Relaxed surfaces of Se6Nb8Ta8InS (P4mm)

Miller indices refer to the conventional cell with roughly a = 6.8 Å, c = 9.9 Å. A slab's termination, or an adsorbate's site, needn't be the most stable one. Unless it was free, the lattice is the bulk crystal's, which may come from another functional.

A (001) slab (2 In, 16 Nb, 2 S, 12 Se and 16 Ta atoms), relaxed in r2SCAN+rVV10 with the first 24 atoms held:
48
Lattice="6.7476 0 0 0 6.7476 0 0 0 32.219" pbc="T T F"
Ta 0 0 11.846
Ta 3.374 0 11.816
Ta 0 3.374 11.816
Ta 3.374 3.374 11.841
Nb 1.722 1.722 13.495
Nb 5.025 1.722 13.495
Nb 1.722 5.025 13.495
Nb 5.025 5.025 13.495
S 3.374 3.374 14.484
Se 3.374 0 14.611
Se 0 3.374 14.611
In 0 0 15.049
Se 1.7 1.7 17.17
Se 5.048 1.7 17.17
Se 1.7 5.048 17.17
Se 5.048 5.048 17.17
Nb 0 0 18.252
Nb 3.374 0 18.315
Nb 0 3.374 18.315
Nb 3.374 3.374 18.39
Ta 1.683 1.683 20.003
Ta 5.065 1.683 20.003
Ta 1.683 5.065 20.003
Ta 5.065 5.065 20.003
Se 1.69 1.69 7.446
Se 5.058 1.69 7.446
Se 1.69 5.058 7.446
Se 5.058 5.058 7.446
Nb 0 0 8.648
Nb 3.374 0 8.636
Nb 0 3.374 8.636
Nb 3.374 3.374 8.633
Ta 1.683 1.683 10.284
Ta 5.064 1.683 10.284
Ta 1.683 5.064 10.284
Ta 5.064 5.064 10.284
Ta 3.374 0 21.537
Ta 0 3.374 21.537
Ta 0 0 21.563
Ta 3.374 3.374 21.566
Nb 1.711 1.711 23.206
Nb 5.036 1.711 23.206
Nb 1.711 5.036 23.206
Nb 5.036 5.036 23.206
S 3.374 3.374 24.2
Se 3.374 0 24.337
Se 0 3.374 24.337
In 0 0 24.773

A (001) slab (4 In, 32 Nb, 4 S, 24 Se and 32 Ta atoms), relaxed in r2SCAN+rVV10 with the first 56 atoms held:
96
Lattice="6.7476 0 0 0 13.4953 0 0 0 34.3399" pbc="T T F"
Ta 1.683 1.683 12.403
Ta 5.065 1.683 12.403
Ta 1.683 5.065 12.403
Ta 5.065 5.065 12.403
Ta 1.683 8.43 12.403
Ta 5.065 8.43 12.403
Ta 1.683 11.813 12.403
Ta 5.065 11.813 12.403
Ta 3.374 0 13.937
Ta 0 3.374 13.937
Ta 3.374 6.748 13.937
Ta 0 10.121 13.937
Ta 0 0 13.967
Ta 3.374 3.374 13.961
Ta 0 6.748 13.967
Ta 3.374 10.121 13.961
Nb 1.722 1.722 15.616
Nb 5.025 1.722 15.616
Nb 1.722 5.025 15.616
Nb 5.025 5.025 15.616
Nb 1.722 8.47 15.616
Nb 5.025 8.47 15.616
Nb 1.722 11.773 15.616
Nb 5.025 11.773 15.616
S 3.374 3.374 16.604
S 3.374 10.121 16.604
Se 3.374 0 16.731
Se 0 3.374 16.731
Se 3.374 6.748 16.731
Se 0 10.121 16.731
In 0 0 17.17
In 0 6.748 17.17
Se 1.7 1.7 19.291
Se 5.048 1.7 19.291
Se 1.7 5.048 19.291
Se 5.048 5.048 19.291
Se 1.7 8.448 19.291
Se 5.048 8.448 19.291
Se 1.7 11.795 19.291
Se 5.048 11.795 19.291
Nb 0 0 20.373
Nb 3.374 0 20.436
Nb 0 3.374 20.436
Nb 0 6.748 20.373
Nb 3.374 6.748 20.436
Nb 0 10.121 20.436
Nb 3.374 3.374 20.511
Nb 3.374 10.121 20.511
Ta 1.683 1.683 22.123
Ta 5.065 1.683 22.123
Ta 1.683 5.065 22.123
Ta 5.065 5.065 22.123
Ta 1.683 8.43 22.123
Ta 5.065 8.43 22.123
Ta 1.683 11.813 22.123
Ta 5.065 11.813 22.123
In 0 0 7.601
Se 1.691 1.694 9.553
Se 5.056 1.694 9.553
Se 1.688 5.061 9.564
Se 5.059 5.061 9.564
Se 1.688 8.434 9.564
Se 5.059 8.434 9.564
Se 1.691 11.801 9.553
Se 5.056 11.801 9.553
Nb 0 0 10.796
Nb 3.374 0 10.756
Nb 0 3.373 10.753
Nb 3.374 3.391 10.768
Nb 0 6.748 10.761
Nb 3.374 6.748 10.753
Nb 0 10.122 10.753
Nb 3.374 10.105 10.768
Ta 3.374 0 23.649
Ta 0 0 23.69
Ta 0 3.368 23.657
Ta 3.374 3.37 23.676
Ta 0 6.748 23.688
Ta 3.374 6.748 23.667
Ta 0 10.127 23.657
Ta 3.374 10.126 23.676
Nb 1.678 1.645 25.283
Nb 5.069 1.645 25.283
Nb 1.717 4.997 25.333
Nb 5.031 4.997 25.333
Nb 1.717 8.498 25.333
Nb 5.031 8.498 25.333
Nb 1.678 11.85 25.283
Nb 5.069 11.85 25.283
S 3.374 3.311 26.296
S 3.374 10.185 26.296
Se 3.374 0 26.482
Se 0 3.259 26.468
Se 3.374 6.748 26.454
Se 0 10.237 26.468
In 0 6.748 26.853
